Relaxed structures: I-42m NiSi3P4(100) on Pbca HfO2(010)

1 cell of NiSi3P4(100) on 2 of HfO2(010), with [010] along [001]; the film is strained by +1.1% and −2.5% in the plane and +0.9% along its normal. The learned potential PET-MAD placed the film on the substrate, for up to three pairs of terminations. DFT then relaxed up to 6 Å on each side of the interface, with the rest of the substrate held and the rest of the film rigid, and the same atoms of each slab alone.

The interface (32 Hf, 9 Ni, 64 O, 36 P and 27 Si atoms), relaxed in r2SCAN+rVV10:
168
Lattice="0 5.2138 0 -10.074 0 0 0 0 56" pbc="T T F"
O -8.017 3.417 6.516
O -2.98 3.417 6.516
O -5.501 4.408 6.518
O -0.464 4.408 6.518
Hf -6.383 2.945 7.524
Hf -1.346 2.945 7.524
Hf -8.902 4.876 7.523
Hf -3.865 4.876 7.523
O -7.588 1.197 8.331
O -2.551 1.197 8.331
O -5.07 1.41 8.332
O -0.033 1.41 8.332
O -10.036 3.901 8.945
O -7.517 3.921 8.944
O -4.999 3.901 8.945
O -2.48 3.921 8.944
Hf -6.284 0.232 9.779
Hf -1.247 0.232 9.779
Hf -8.803 2.375 9.779
Hf -3.766 2.375 9.779
O -9.44 0.657 10.722
O -4.403 0.657 10.722
O -6.922 1.951 10.723
O -1.885 1.951 10.723
O -9.419 3.249 11.538
O -4.382 3.249 11.538
O -6.901 4.573 11.537
O -1.864 4.573 11.537
Hf -6.267 2.79 12.479
Hf -1.23 2.79 12.479
Hf -8.786 5.031 12.479
Hf -3.749 5.031 12.479
O -5.049 1.242 13.393
O -0.012 1.242 13.393
O -7.568 1.365 13.393
O -2.531 1.365 13.393
O -7.543 3.849 13.861
O -2.506 3.849 13.861
O -10.062 3.972 13.861
O -5.025 3.972 13.861
Hf -6.325 0.183 14.775
Hf -1.288 0.183 14.775
Hf -8.844 2.424 14.775
Hf -3.807 2.424 14.775
O -8.218 0.645 15.709
O -3.181 0.645 15.709
O -5.699 1.962 15.709
O -0.662 1.962 15.709
O -8.218 3.252 16.529
O -3.181 3.252 16.529
O -5.699 4.569 16.529
O -0.662 4.569 16.529
Hf -6.325 2.79 17.462
Hf -1.288 2.79 17.462
Hf -8.844 5.031 17.462
Hf -3.807 5.031 17.462
O -7.543 1.242 18.376
O -2.506 1.242 18.376
O -10.062 1.365 18.376
O -5.025 1.365 18.376
O -5.049 3.849 18.845
O -0.012 3.849 18.845
O -7.568 3.972 18.845
O -2.531 3.972 18.845
Hf -6.267 0.183 19.759
Hf -1.23 0.183 19.759
Hf -8.786 2.424 19.759
Hf -3.749 2.424 19.759
O -9.404 0.635 20.69
O -4.386 0.658 20.687
O -1.885 1.931 20.75
O -6.889 1.964 20.689
O -9.438 3.228 21.534
O -4.352 3.295 21.468
O -6.924 4.549 21.493
O -1.818 4.564 21.526
Hf -6.204 2.793 22.437
Hf -8.786 4.985 22.434
Hf -3.706 5.09 22.439
Hf -1.262 2.78 22.496
O -7.514 1.297 23.327
O -10.038 1.234 23.359
O -4.943 1.339 23.352
O -2.47 1.352 23.535
O -5.024 4.048 23.7
O -2.551 3.889 23.832
O -7.526 3.83 23.863
O -0.004 3.924 23.923
Hf -8.773 2.345 24.641
Hf -6.217 0.237 24.685
Hf -1.321 0.177 24.811
Hf -3.852 2.635 25
O -5.68 1.98 25.597
O -0.284 1.534 25.838
O -7.927 0.709 25.889
O -2.969 1.041 26.058
P -4.974 4.365 26.654
P -1.806 3.655 26.803
Si -9.902 2.779 26.969
Ni -6.104 2.703 27.42
Si -3.527 0.476 27.541
Si -7.662 1.088 27.529
P -7.03 4.291 28.597
P -9.511 1.615 28.806
P -4.63 1.892 28.808
P -2.038 4.575 28.752
Si -5.76 0.375 30.028
Ni -0.725 0.432 30.033
Si -8.308 3.047 30.04
Si -3.239 3.128 30.065
P -1.922 1.704 31.274
P -9.625 4.384 31.299
P -6.957 1.764 31.368
P -4.584 4.304 31.425
Si -8.282 0.423 32.639
Si -3.253 0.429 32.64
Ni -5.766 3.033 32.641
Si -0.73 3.033 32.65
P -4.58 1.771 33.904
P -6.955 4.295 33.903
P -9.605 1.68 33.984
P -1.929 4.385 33.984
Ni -0.729 0.426 35.243
Si -8.29 3.036 35.242
Si -3.245 3.03 35.24
Si -5.767 0.426 35.251
P -1.918 1.688 36.504
P -9.617 4.378 36.505
P -6.966 1.778 36.585
P -4.568 4.287 36.585
Si -8.282 0.423 37.842
Si -3.253 0.429 37.843
Ni -5.766 3.033 37.844
Si -0.73 3.033 37.853
P -4.58 1.771 39.106
P -6.955 4.295 39.106
P -9.605 1.68 39.187
P -1.929 4.385 39.187
Ni -0.729 0.426 40.445
Si -8.29 3.036 40.444
Si -3.245 3.03 40.443
Si -5.767 0.426 40.454
P -1.918 1.688 41.707
P -9.617 4.378 41.708
P -6.966 1.778 41.788
P -4.568 4.287 41.788
Si -8.282 0.423 43.045
Si -3.253 0.429 43.046
Ni -5.766 3.033 43.047
Si -0.73 3.033 43.055
P -4.611 1.758 44.323
P -6.907 4.346 44.296
P -9.52 1.76 44.371
P -2.036 4.269 44.354
Ni -0.631 0.284 45.337
Si -3.307 2.935 45.747
Si -8.239 3.179 45.669
Si -5.807 0.482 45.756
P -1.774 1.519 46.638
P -9.609 4.451 46.908
P -7.088 1.814 47.069
P -4.526 4.369 47.093
Ni -5.193 2.529 47.894
Si -0.452 2.711 48.037
Si -2.941 0.398 48.248
Si -8.756 0.86 48.452
P -3.691 2.192 49.417
P -2.005 3.718 49.43

The strained slab of I-42m NiSi3P4(100) alone (9 Ni, 36 P and 27 Si atoms), relaxed in r2SCAN+rVV10:
72
Lattice="0 5.2138 0 -10.074 0 0 0 0 38.4" pbc="T T F"
P -2.025 1.824 7.615
P -3.772 3.361 7.655
Si -6.995 1.109 8.723
Si -2.902 5.183 8.735
Ni -5.419 2.683 8.964
Si -0.814 2.22 9.475
P -6.571 4.283 9.901
P -8.87 1.595 9.989
P -4.158 1.446 10.083
P -1.473 4.238 10.23
Ni -0.349 0.602 11.215
Si -7.903 3.093 11.312
Si -5.464 0.295 11.416
Si -2.952 2.98 11.4
P -1.587 1.665 12.646
P -9.295 4.419 12.602
P -6.63 1.762 12.708
P -4.24 4.242 12.775
Si -7.949 0.403 13.986
Si -2.92 0.409 13.987
Ni -5.433 3.013 13.989
Si -0.396 3.013 13.997
P -6.621 4.276 15.25
P -9.271 1.66 15.331
P -4.247 1.751 15.251
P -1.595 4.366 15.331
Si -5.433 0.406 16.598
Ni -0.396 0.406 16.59
Si -7.957 3.016 16.589
Si -2.912 3.01 16.588
P -1.584 1.669 17.851
P -6.633 1.759 17.933
P -4.234 4.267 17.933
P -9.284 4.358 17.852
Si -7.949 0.403 19.189
Si -2.92 0.409 19.19
Ni -5.433 3.013 19.191
Si -0.396 3.013 19.2
P -9.271 1.66 20.534
P -4.247 1.751 20.454
P -6.621 4.276 20.453
P -1.595 4.366 20.534
Si -5.433 0.406 21.801
Ni -0.396 0.406 21.793
Si -7.957 3.016 21.792
Si -2.912 3.01 21.791
P -1.584 1.669 23.054
P -6.633 1.759 23.136
P -4.234 4.267 23.135
P -9.284 4.358 23.055
Si -7.949 0.403 24.392
Si -2.92 0.409 24.393
Ni -5.433 3.013 24.394
Si -0.396 3.013 24.403
P -6.574 4.327 25.643
P -9.187 1.741 25.718
P -4.277 1.739 25.671
P -1.702 4.25 25.702
Ni -0.298 0.264 26.684
Si -7.906 3.16 27.016
Si -5.473 0.463 27.103
Si -2.974 2.916 27.095
P -1.441 1.5 27.985
P -9.275 4.431 28.256
P -6.754 1.794 28.416
P -4.192 4.35 28.44
Ni -4.86 2.509 29.241
Si -0.119 2.691 29.384
Si -2.608 0.378 29.595
Si -8.423 0.84 29.799
P -3.358 2.173 30.764
P -1.671 3.698 30.777

The interface (32 Hf, 9 Ni, 64 O, 36 P and 27 Si atoms), relaxed in r2SCAN+rVV10:
168
Lattice="0 5.2138 0 -10.074 0 0 0 0 57.6" pbc="T T F"
O -8.017 3.417 7.179
O -2.98 3.417 7.179
O -5.501 4.408 7.182
O -0.464 4.408 7.182
Hf -6.383 2.945 8.187
Hf -1.346 2.945 8.187
Hf -8.902 4.876 8.186
Hf -3.865 4.876 8.186
O -7.588 1.197 8.995
O -2.551 1.197 8.995
O -5.07 1.41 8.995
O -0.033 1.41 8.995
O -10.036 3.901 9.608
O -7.517 3.921 9.607
O -4.999 3.901 9.608
O -2.48 3.921 9.607
Hf -6.284 0.232 10.443
Hf -1.247 0.232 10.443
Hf -8.803 2.375 10.443
Hf -3.766 2.375 10.443
O -9.44 0.657 11.386
O -4.403 0.657 11.386
O -6.922 1.951 11.387
O -1.885 1.951 11.387
O -9.419 3.249 12.201
O -4.382 3.249 12.201
O -6.901 4.573 12.201
O -1.864 4.573 12.201
Hf -6.267 2.79 13.142
Hf -1.23 2.79 13.142
Hf -8.786 5.031 13.142
Hf -3.749 5.031 13.142
O -5.049 1.242 14.056
O -0.012 1.242 14.056
O -7.568 1.365 14.056
O -2.531 1.365 14.056
O -7.543 3.849 14.525
O -2.506 3.849 14.525
O -10.062 3.972 14.525
O -5.025 3.972 14.525
Hf -6.325 0.183 15.439
Hf -1.288 0.183 15.439
Hf -8.844 2.424 15.439
Hf -3.807 2.424 15.439
O -8.218 0.645 16.373
O -3.181 0.645 16.373
O -5.699 1.962 16.373
O -0.662 1.962 16.373
O -8.218 3.252 17.192
O -3.181 3.252 17.192
O -5.699 4.569 17.192
O -0.662 4.569 17.192
Hf -6.325 2.79 18.126
Hf -1.288 2.79 18.126
Hf -8.844 5.031 18.126
Hf -3.807 5.031 18.126
O -7.543 1.242 19.04
O -2.506 1.242 19.04
O -10.062 1.365 19.04
O -5.025 1.365 19.04
O -5.049 3.849 19.509
O -0.012 3.849 19.509
O -7.568 3.972 19.509
O -2.531 3.972 19.509
Hf -6.267 0.183 20.423
Hf -1.23 0.183 20.423
Hf -8.786 2.424 20.423
Hf -3.749 2.424 20.423
O -6.885 1.961 21.34
O -9.41 0.638 21.358
O -4.409 0.671 21.393
O -1.867 1.954 21.387
O -9.431 3.246 22.175
O -4.346 3.269 22.162
O -6.909 4.533 22.166
O -1.866 4.582 22.181
Hf -6.223 2.788 23.103
Hf -1.252 2.826 23.126
Hf -8.758 5.012 23.094
Hf -3.753 5.075 23.139
O -7.506 1.325 23.944
O -10.024 1.28 24.002
O -2.487 1.368 24.126
O -4.984 1.321 24.17
O -5.064 4.012 24.398
O -2.548 3.919 24.513
O -10.065 4.017 24.481
O -7.522 3.815 24.578
Hf -8.777 2.337 25.302
Hf -1.262 0.23 25.419
Hf -6.293 0.205 25.532
Hf -3.84 2.544 25.537
O -8.11 0.765 26.326
O -0.51 2.02 26.301
O -5.63 1.882 26.522
O -2.874 1.011 26.687
P -1.233 3.341 27.134
P -4.74 4.245 27.308
Si -3.324 0.458 28.248
Si -6.017 2.596 28.191
Ni -8.184 0.643 28.357
Si -9.871 4.173 28.609
P -4.284 1.99 29.599
P -9.256 2.116 29.565
P -6.87 4.585 29.56
P -1.805 4.717 29.639
Ni -3.089 3.392 30.799
Si -5.591 0.691 30.901
Si -0.613 0.931 30.907
Si -8.072 3.394 30.983
P -1.944 2.196 32.174
P -4.254 4.608 32.156
P -9.354 4.769 32.235
P -6.886 2.016 32.271
Ni -8.125 0.787 33.51
Si -3.089 0.787 33.518
Si -5.612 3.397 33.509
Si -0.567 3.391 33.508
P -9.314 2.049 34.771
P -6.939 4.739 34.772
P -4.288 2.14 34.853
P -1.89 4.648 34.852
Si -5.604 0.784 36.109
Si -0.575 0.79 36.11
Si -8.126 3.394 36.12
Ni -3.088 3.394 36.111
P -1.902 2.132 37.374
P -4.277 4.656 37.373
P -6.927 2.041 37.454
P -9.325 4.747 37.454
Ni -8.125 0.787 38.713
Si -3.089 0.787 38.721
Si -5.612 3.397 38.712
Si -0.567 3.391 38.71
P -9.314 2.049 39.974
P -6.939 4.739 39.975
P -4.288 2.14 40.056
P -1.89 4.648 40.055
Si -5.604 0.784 41.312
Si -0.575 0.79 41.313
Si -8.126 3.394 41.323
Ni -3.088 3.394 41.314
P -1.902 2.132 42.577
P -4.277 4.656 42.576
P -6.927 2.041 42.657
P -9.325 4.747 42.657
Ni -8.125 0.787 43.916
Si -3.089 0.787 43.924
Si -5.612 3.397 43.914
Si -0.567 3.391 43.913
P -9.274 2.09 45.207
P -4.325 2.123 45.222
P -6.989 4.683 45.171
P -1.83 4.689 45.236
Ni -3.042 3.368 46.363
Si -5.682 0.768 46.463
Si -0.51 0.805 46.539
Si -8.114 3.423 46.718
P -4.236 4.699 47.544
P -1.902 2.109 47.69
P -6.865 1.978 47.952
P -9.466 4.703 48.024
Ni -7.428 5.192 48.602
Si -3.218 0.855 49.041
Si -5.707 3.726 48.961
Si -0.687 3.196 49.277
P -4.091 2.686 50.307
P -2.445 4.287 50.365

The strained slab of I-42m NiSi3P4(100) alone (9 Ni, 36 P and 27 Si atoms), relaxed in r2SCAN+rVV10:
72
Lattice="0 5.2138 0 -10.074 0 0 0 0 38.4" pbc="T T F"
P -3.595 4.274 7.541
P -1.885 2.748 7.566
Si -2.706 0.878 8.733
Si -0.194 3.763 8.896
Ni -8.623 0.046 9.191
Si -4.608 3.852 9.532
P -6.677 4.788 9.924
P -9.268 1.982 9.98
P -4.148 1.843 10.172
P -1.72 4.743 10.272
Si -8.101 3.517 11.168
Ni -3.168 3.488 11.297
Si -5.664 0.856 11.477
Si -0.461 0.888 11.474
P -1.88 2.267 12.634
P -6.958 2.218 12.71
P -4.271 4.741 12.681
P -9.229 4.785 12.736
Ni -8.091 0.889 13.994
Si -3.054 0.888 14.002
Si -5.578 3.499 13.992
Si -0.533 3.492 13.991
P -9.279 2.151 15.255
P -4.253 2.241 15.336
P -1.855 4.75 15.336
P -6.905 4.84 15.256
Si -5.57 0.885 16.593
Si -0.541 0.892 16.594
Si -8.091 3.495 16.604
Ni -3.054 3.496 16.595
P -6.892 2.143 17.938
P -1.868 2.233 17.858
P -9.29 4.848 17.938
P -4.242 4.758 17.857
Ni -8.091 0.889 19.197
Si -3.054 0.888 19.205
Si -5.578 3.499 19.195
Si -0.533 3.492 19.194
P -9.279 2.151 20.458
P -4.253 2.241 20.539
P -1.855 4.75 20.539
P -6.905 4.84 20.459
Si -5.57 0.885 21.796
Si -0.541 0.892 21.797
Si -8.091 3.495 21.806
Ni -3.054 3.496 21.798
P -6.892 2.143 23.14
P -1.868 2.233 23.06
P -9.29 4.848 23.141
P -4.242 4.758 23.06
Ni -8.091 0.889 24.399
Si -3.054 0.888 24.408
Si -5.578 3.499 24.398
Si -0.533 3.492 24.397
P -9.239 2.192 25.691
P -4.291 2.224 25.706
P -6.955 4.784 25.655
P -1.795 4.791 25.72
Ni -3.008 3.469 26.846
Si -5.648 0.87 26.947
Si -0.476 0.906 27.023
Si -8.08 3.524 27.201
P -4.202 4.8 28.028
P -1.868 2.21 28.174
P -6.831 2.079 28.436
P -9.431 4.805 28.508
Ni -7.394 0.08 29.086
Si -5.673 3.828 29.445
Si -3.183 0.957 29.525
Si -0.652 3.297 29.761
P -4.057 2.788 30.791
P -2.411 4.389 30.849
